Relaxed structures: I41/amd TiO2(101) on F-43m LiAlGe(110)

4 cells of TiO2(101) on 3 of LiAlGe(110), with [010] along [1-1-2]; the film is strained by +0.7% and −3.7% in the plane and +1.8% along its normal. The learned potential PET-MAD placed the film on the substrate, for up to three pairs of terminations. DFT then relaxed up to 6 Å on each side of the interface, with the rest of the substrate held and the rest of the film rigid, and the same atoms of each slab alone.

The interface (33 Al, 33 Ge, 33 Li, 96 O and 48 Ti atoms), relaxed in r2SCAN+rVV10:
243
Lattice="4.2082 5.9513 0 -8.4164 5.9513 0 0 0 57.6" pbc="T T F"
Li -4.209 5.789 7.153
Li -0.001 5.789 7.153
Li -4.209 11.741 7.153
Ge -6.313 7.388 7.374
Ge -2.105 7.388 7.374
Ge 2.103 7.388 7.374
Al -0.001 2.587 7.934
Al -4.209 8.538 7.934
Al 0 8.538 7.934
Al -6.312 6.014 9.518
Al -2.104 6.014 9.518
Al 2.105 6.014 9.518
Li -2.104 3.006 9.619
Li 2.104 3.006 9.619
Ge -4.208 4.513 9.56
Ge 0.001 4.513 9.56
Li -2.104 8.957 9.619
Ge -4.208 10.464 9.56
Al 0 2.965 11.676
Li -4.208 5.945 11.686
Li 0.001 5.945 11.686
Ge -6.312 7.429 11.703
Ge -2.104 7.429 11.703
Ge 2.104 7.429 11.703
Al -4.208 8.917 11.676
Al 0 8.917 11.676
Li -4.208 11.896 11.686
Li -2.104 2.976 13.786
Li 2.104 2.976 13.786
Ge -4.208 4.463 13.786
Ge 0 4.463 13.786
Al -6.312 5.951 13.786
Al -2.104 5.951 13.786
Al 2.104 5.951 13.786
Li -2.104 8.927 13.786
Ge -4.208 10.415 13.786
Li 0 0 15.89
Ge -2.104 1.488 15.89
Al -4.208 2.976 15.89
Al 0 2.976 15.89
Li -4.208 5.951 15.89
Li 0 5.951 15.89
Ge -6.312 7.439 15.89
Ge -2.104 7.439 15.89
Al -4.208 8.927 15.89
Li -2.104 2.976 17.994
Li 2.104 2.976 17.994
Ge -4.208 4.463 17.994
Ge 0 4.463 17.994
Al -6.312 5.951 17.994
Al -2.104 5.951 17.994
Al 2.104 5.951 17.994
Li -2.104 8.927 17.994
Ge -4.208 10.415 17.994
Li 0 0 20.098
Ge -2.104 1.488 20.098
Al -4.208 2.976 20.098
Al 0 2.976 20.098
Li -4.208 5.951 20.098
Li 0 5.951 20.098
Ge -6.312 7.439 20.098
Ge -2.104 7.439 20.098
Al -4.208 8.927 20.098
Li -2.104 2.976 22.203
Li 2.104 2.976 22.203
Ge -4.208 4.463 22.203
Ge 0 4.463 22.203
Al -6.312 5.951 22.203
Al -2.104 5.951 22.203
Al 2.104 5.951 22.203
Li -2.104 8.927 22.203
Ge -4.208 10.415 22.203
Al -0.04 2.968 24.299
Li -0.038 5.963 24.272
Li 4.199 5.954 24.276
Ge -6.327 7.414 24.326
Ge -2.103 7.439 24.286
Ge 2.078 7.437 24.259
Al -4.198 8.898 24.292
Al -4.21 2.992 24.356
Li -4.205 5.918 24.384
Li 2.077 3.104 26.21
Li -2.196 2.994 26.341
Al 2.109 5.88 26.255
Li -2.081 9.042 26.291
Ge -0.055 4.545 26.402
Al -2.16 6.063 26.44
Ge -4.239 10.408 26.355
Al -6.359 5.915 26.47
Ge -4.194 4.546 26.653
Al -0.1 2.674 28.017
Ge 2.196 7.2 28.265
Al -4.354 8.892 28.338
Ge -6.397 7.482 28.446
Ge -2.11 7.693 28.378
Al 0.17 8.62 28.519
Li -0.196 5.862 29.135
Li -2.994 5.529 29.242
Li -4.157 11.502 29.607
O -4.411 9.608 30.013
O -6.702 6.516 30.109
O 0.57 8.441 30.297
O -1.564 4.963 30.351
O 1.107 5.417 30.634
O -3.864 6.612 30.723
Ti -3.053 8.425 30.752
Ti 1.95 7.073 30.913
O -1.723 9.792 30.864
O -0.727 2.337 30.99
Ti -0.11 4.116 31.208
Ti -5.394 5.598 31.174
O 3.531 5.909 31.464
O 1.555 3.018 31.612
O -1.721 7.456 31.809
Ti 0.667 1.344 31.933
Ti -5.38 10.066 31.907
Ti -2.389 5.689 31.976
Ti -0.294 8.736 31.976
O -3.905 4.584 32.059
O -4.027 9.032 32.521
O -6.221 6.198 32.635
O 1.141 7.627 32.59
O -0.854 4.704 32.731
O 0.42 1.474 33.789
O 2.606 4.445 33.767
O -2.64 5.962 33.885
O -0.622 8.866 33.884
Ti -6.496 6.373 34.618
Ti 0.871 7.855 34.589
Ti -4.388 9.345 34.564
O -1.928 3.145 34.7
Ti -1.222 4.887 34.671
O -5.09 7.609 34.678
O -2.978 10.585 34.652
O 0.189 6.122 34.753
O 0.333 3.781 35.314
O -4.964 5.298 35.325
O 2.433 6.765 35.311
O -2.869 8.276 35.365
Ti -0.384 2.058 35.503
Ti 1.72 5.034 35.503
Ti -3.54 6.522 35.503
Ti -1.436 9.497 35.503
O -2.075 5.474 36.216
O -7.335 6.962 36.216
O 0.029 8.45 36.216
O -5.231 9.938 36.216
O -0.68 2.281 37.43
O 1.424 5.256 37.43
O -3.837 6.744 37.43
O -1.732 9.72 37.43
Ti 0.784 1.233 38.141
Ti 2.888 4.209 38.141
Ti -2.372 5.697 38.141
Ti -0.268 8.672 38.141
O -3.072 3.96 38.298
O -0.968 6.935 38.298
O -6.228 8.423 38.298
O -4.124 11.399 38.298
O -0.833 4.608 38.93
O -6.093 6.096 38.93
O 1.272 7.583 38.93
O -3.989 9.071 38.93
Ti -1.534 2.871 39.085
Ti 0.57 5.847 39.085
Ti -4.69 7.335 39.085
Ti -2.586 10.31 39.085
O -0.068 1.824 39.798
O 2.036 4.799 39.798
O -3.225 6.287 39.798
O -1.121 9.263 39.798
O -1.83 3.094 41.012
O 0.274 6.069 41.012
O -4.986 7.557 41.012
O -2.882 10.533 41.012
Ti -0.366 2.046 41.722
Ti 1.738 5.022 41.722
Ti -3.522 6.51 41.722
Ti -1.418 9.485 41.722
O 1.039 3.285 41.88
O -4.222 4.773 41.88
O 3.143 6.261 41.88
O -2.118 7.748 41.88
O -1.982 5.421 42.511
O -7.243 6.909 42.511
O 0.122 8.396 42.511
O -5.139 9.884 42.511
Ti -2.683 3.684 42.666
Ti -0.579 6.66 42.666
Ti -5.84 8.148 42.666
Ti -3.736 11.123 42.666
O -1.218 2.637 43.38
O 0.886 5.612 43.38
O -4.374 7.1 43.38
O -2.27 10.076 43.38
O -2.98 3.907 44.594
O -0.876 6.882 44.594
O -6.136 8.37 44.594
O -4.032 11.346 44.594
Ti -1.516 2.859 45.304
Ti 0.588 5.835 45.304
Ti -4.672 7.322 45.304
Ti -2.568 10.298 45.304
O -0.111 4.098 45.462
O -5.371 5.586 45.462
O 1.993 7.074 45.462
O -3.267 8.561 45.462
O 0.026 1.77 46.074
O 2.13 4.746 46.074
O -3.13 6.234 46.074
O -1.026 9.209 46.074
Ti 1.455 2.992 46.197
Ti -3.805 4.48 46.197
Ti 3.559 5.968 46.197
Ti -1.701 7.455 46.197
O -2.384 3.473 46.953
O -0.28 6.449 46.953
O -5.54 7.936 46.953
O -3.436 10.912 46.953
O 1.079 3.256 48.128
O -4.182 4.744 48.128
O 3.183 6.231 48.128
O -2.078 7.719 48.128
Ti -2.677 3.679 49.008
O -1.234 4.892 48.963
O -6.495 6.38 48.963
Ti -0.573 6.655 49.008
O 0.87 7.867 48.963
Ti -5.833 8.143 49.008
O -4.39 9.355 48.963
Ti -3.729 11.118 49.008
Ti 0.333 3.781 49.668
Ti -4.927 5.269 49.668
Ti 2.437 6.757 49.668
Ti -2.823 8.245 49.668
O -1.181 2.621 49.968
O 0.923 5.596 49.968
O -4.337 7.084 49.968
O -2.233 10.06 49.968
O 1.673 2.837 50.469
O -3.588 4.325 50.469
O 3.777 5.813 50.469
O -1.484 7.301 50.469

The strained slab of I41/amd TiO2(101) alone (96 O and 48 Ti atoms), relaxed in r2SCAN+rVV10:
144
Lattice="4.2082 5.9513 0 -8.4164 5.9513 0 0 0 33.6" pbc="T T F"
O -1.497 5.063 6.728
O -6.758 6.551 6.728
O 0.607 8.039 6.728
O -4.653 9.526 6.728
O -0.753 2.304 7.253
O 1.351 5.279 7.252
O -3.909 6.767 7.252
O -1.805 9.743 7.252
Ti -0.17 4.122 7.525
Ti -5.43 5.61 7.525
Ti 1.934 7.098 7.525
Ti -3.326 8.585 7.525
Ti 0.744 1.245 8.197
O 1.413 3.004 8.231
Ti 2.848 4.221 8.197
O -3.847 4.491 8.231
Ti -2.413 5.709 8.197
O 3.517 5.979 8.231
O -1.743 7.467 8.231
Ti -0.308 8.685 8.197
O -0.907 4.642 9.071
O -6.167 6.129 9.072
O 1.196 7.617 9.071
O -4.064 9.105 9.071
O 0.449 1.455 10.251
O 2.554 4.43 10.251
O -2.707 5.918 10.252
O -0.603 8.894 10.251
Ti -1.287 4.91 11.006
Ti -6.547 6.398 11.006
Ti 0.817 7.886 11.006
Ti -4.444 9.374 11.006
O -1.951 3.148 11.113
O 0.152 6.123 11.113
O -5.108 7.611 11.113
O -3.004 10.587 11.113
O 0.28 3.803 11.774
O -4.98 5.291 11.774
O 2.385 6.779 11.774
O -2.876 8.267 11.774
Ti -0.416 2.063 11.9
Ti 1.688 5.039 11.9
Ti -3.573 6.527 11.9
Ti -1.469 9.502 11.9
O -2.107 5.479 12.613
O -7.367 6.967 12.613
O -0.003 8.455 12.613
O -5.263 9.943 12.613
O -0.713 2.285 13.827
O 1.391 5.261 13.827
O -3.869 6.749 13.827
O -1.765 9.725 13.827
Ti 0.751 1.238 14.538
Ti 2.856 4.214 14.538
Ti -2.405 5.701 14.538
Ti -0.301 8.677 14.538
O -3.104 3.965 14.695
O -1 6.94 14.695
O -6.26 8.428 14.695
O -4.156 11.404 14.695
O -0.865 4.613 15.327
O -6.125 6.101 15.327
O 1.239 7.588 15.327
O -4.021 9.076 15.327
Ti -1.566 2.876 15.482
Ti 0.538 5.852 15.482
Ti -4.722 7.34 15.482
Ti -2.618 10.315 15.482
O -0.101 1.829 16.195
O 2.003 4.804 16.195
O -3.257 6.292 16.195
O -1.153 9.268 16.195
O -1.863 3.099 17.409
O 0.242 6.074 17.409
O -5.019 7.562 17.409
O -2.914 10.538 17.409
Ti -0.398 2.051 18.119
Ti 1.706 5.027 18.119
Ti -3.554 6.514 18.119
Ti -1.45 9.49 18.119
O 1.006 3.29 18.277
O -4.254 4.778 18.277
O 3.11 6.265 18.277
O -2.15 7.753 18.277
O -2.015 5.426 18.909
O -7.275 6.913 18.909
O 0.089 8.401 18.909
O -5.171 9.889 18.909
Ti -2.716 3.689 19.064
Ti -0.612 6.665 19.064
Ti -5.872 8.153 19.064
Ti -3.768 11.128 19.064
O -1.25 2.642 19.777
O 0.854 5.617 19.777
O -4.407 7.105 19.777
O -2.303 10.081 19.777
O -3.012 3.912 20.991
O -0.908 6.887 20.991
O -6.168 8.375 20.991
O -4.064 11.351 20.991
Ti -1.548 2.864 21.701
Ti 0.556 5.84 21.701
Ti -4.704 7.327 21.701
Ti -2.6 10.303 21.701
O -0.143 4.103 21.859
O -5.404 5.591 21.859
O 1.961 7.078 21.859
O -3.3 8.566 21.859
O -0.006 1.775 22.471
O 2.098 4.751 22.471
O -3.162 6.239 22.471
O -1.058 9.214 22.471
Ti 1.423 2.997 22.594
Ti -3.837 4.484 22.594
Ti 3.527 5.972 22.594
Ti -1.733 7.46 22.594
O -2.417 3.478 23.35
O -0.313 6.453 23.35
O -5.573 7.941 23.35
O -3.469 10.917 23.35
O 1.046 3.261 24.525
O -4.214 4.748 24.525
O 3.15 6.236 24.525
O -2.11 7.724 24.525
Ti -2.71 3.684 25.405
O -1.267 4.897 25.36
O -6.527 6.385 25.36
Ti -0.606 6.66 25.405
O 0.837 7.872 25.36
Ti -5.866 8.148 25.405
O -4.423 9.36 25.36
Ti -3.762 11.123 25.405
Ti 0.301 3.786 26.066
Ti -4.96 5.274 26.066
Ti 2.405 6.762 26.066
Ti -2.855 8.249 26.066
O -1.213 2.626 26.365
O 0.891 5.601 26.365
O -4.37 7.089 26.365
O -2.265 10.065 26.365
O 1.64 2.842 26.866
O -3.62 4.33 26.866
O 3.744 5.818 26.866
O -1.516 7.306 26.866
